Relaxed structures: P21/c La2Si2O7(011) on F-43m SiGe(110)

1 cell of La2Si2O7(011) on 4 of SiGe(110), with [100] along [001]; the film is strained by +2.0% and −0.9% in the plane and −0.3% along its normal. The learned potential PET-MAD placed the film on the substrate, for up to three pairs of terminations. DFT then relaxed up to 6 Å on each side of the interface, with the rest of the substrate held and the rest of the film rigid, and the same atoms of each slab alone.

The strained slab of P21/c La2Si2O7(011) alone (24 La, 84 O and 24 Si atoms), relaxed in r2SCAN+rVV10:
132
Lattice="0 5.5305 0 -15.6426 0 0 0 0 34.56" pbc="T T F"
La -15.537 1.649 6.818
O -1.548 3.235 6.9
La -9.561 1.448 6.967
O -9.207 4.666 7.137
O -1.815 0.376 7.231
O -14.301 5.416 7.364
O -7.557 1.891 7.512
La -3.705 1.885 7.944
Si -1.742 4.453 7.982
O -10.974 2.953 8.131
O -11.191 0.207 8.232
O -14.203 2.864 8.22
Si -10.261 4.399 8.335
O -5.553 0.502 8.6
Si -14.519 4.42 8.636
Si -6.583 1.744 8.789
O -3.092 4.068 8.759
O -5.588 3.019 8.952
O -0.476 4.495 9.014
La -12.48 1.638 9.606
O -9.644 4.427 9.871
O -13.679 4.929 9.907
O -3.302 1.187 9.989
O -7.517 1.603 10.127
La -4.667 4.571 10.519
O -1.047 1.871 11.064
O -11.585 3.155 11.238
O -14.043 2.13 11.344
Si -10.512 4.38 11.251
Si -2.633 1.648 11.379
O -11.365 0.23 11.513
Si -7.058 1.661 11.679
O -6.016 0.431 12.041
O -3.286 3.001 12.002
Si -15.442 1.873 12.082
O -6.26 3.024 12.111
La -13.553 4.488 12.227
O -2.961 0.415 12.39
O -8.324 1.35 12.624
O -9.641 4.03 12.561
O -15.379 0.515 12.96
O -15.528 3.106 13.164
La -10.563 1.781 13.354
La -7.641 4.586 13.513
La -4.682 1.725 13.795
La -1.758 4.523 13.954
O -12.433 3.195 14.144
O -12.582 0.255 14.342
O -2.68 2.268 14.745
O -3.999 4.946 14.681
O -9.364 0.359 14.918
La -14.409 1.811 15.084
O -6.063 3.28 15.2
Si -12.514 4.428 15.245
O -6.296 0.345 15.291
O -9.07 3.294 15.271
Si -5.261 4.638 15.633
O -0.936 0.524 15.733
Si -9.664 4.656 15.94
Si -1.783 1.888 16.025
O -13.87 4.105 16.049
O -0.746 3.136 16.15
O -11.248 4.463 16.254
La -7.748 1.76 16.719
O -4.832 4.631 17.196
O -14.28 1.236 17.285
O -8.881 5.093 17.279
O -2.684 1.704 17.367
La -15.416 4.575 17.841
O -11.916 1.877 18.311
O -6.772 3.198 18.413
O -9.293 2.23 18.506
Si -5.733 4.444 18.537
Si -13.499 1.677 18.624
O -6.578 0.277 18.831
Si -2.257 1.696 18.931
O -1.219 0.461 19.273
Si -10.646 1.905 19.315
O -14.096 3.039 19.29
O -1.456 3.053 19.367
La -8.749 4.518 19.482
O -13.8 0.444 19.645
O -4.838 4.059 19.817
O -3.52 1.379 19.879
O -10.575 0.545 20.215
O -10.725 3.136 20.42
La -5.759 1.811 20.61
La -2.837 4.615 20.769
La -15.521 1.754 21.051
La -12.597 4.552 21.21
O -7.629 3.224 21.4
O -7.779 0.285 21.598
O -14.837 4.975 21.937
O -13.518 2.297 22.001
O -4.56 0.388 22.174
La -9.606 1.841 22.34
O -1.492 0.374 22.546
O -4.266 3.323 22.526
O -1.259 3.309 22.455
Si -7.71 4.457 22.501
Si -0.457 4.668 22.888
O -11.789 0.571 23.035
O -9.104 4.202 23.238
Si -4.877 4.678 23.179
Si -12.641 1.95 23.305
O -11.578 3.183 23.323
O -6.46 4.475 23.503
La -2.841 1.756 24.068
O -0.005 4.714 24.436
O -9.501 1.405 24.642
O -4.182 5.1 24.566
O -13.508 1.889 24.682
La -10.675 4.696 24.987
O -7.046 1.859 25.485
O -1.928 3.313 25.64
O -4.431 2.246 25.786
Si -0.932 4.591 25.777
Si -8.636 1.904 25.898
O -1.959 0.304 25.958
Si -12.907 1.927 26.226
O -11.964 0.597 26.338
O -8.956 3.449 26.346
O -12.218 3.383 26.431
Si -5.797 1.864 26.539
La -3.816 4.431 26.629
O -15.577 4.458 27.033
O -8.829 0.876 27.144
O -5.752 0.4 27.264
O -13.977 1.644 27.4
O -6.002 3.085 27.616
La -13.598 4.893 27.64
La -7.644 4.657 27.785
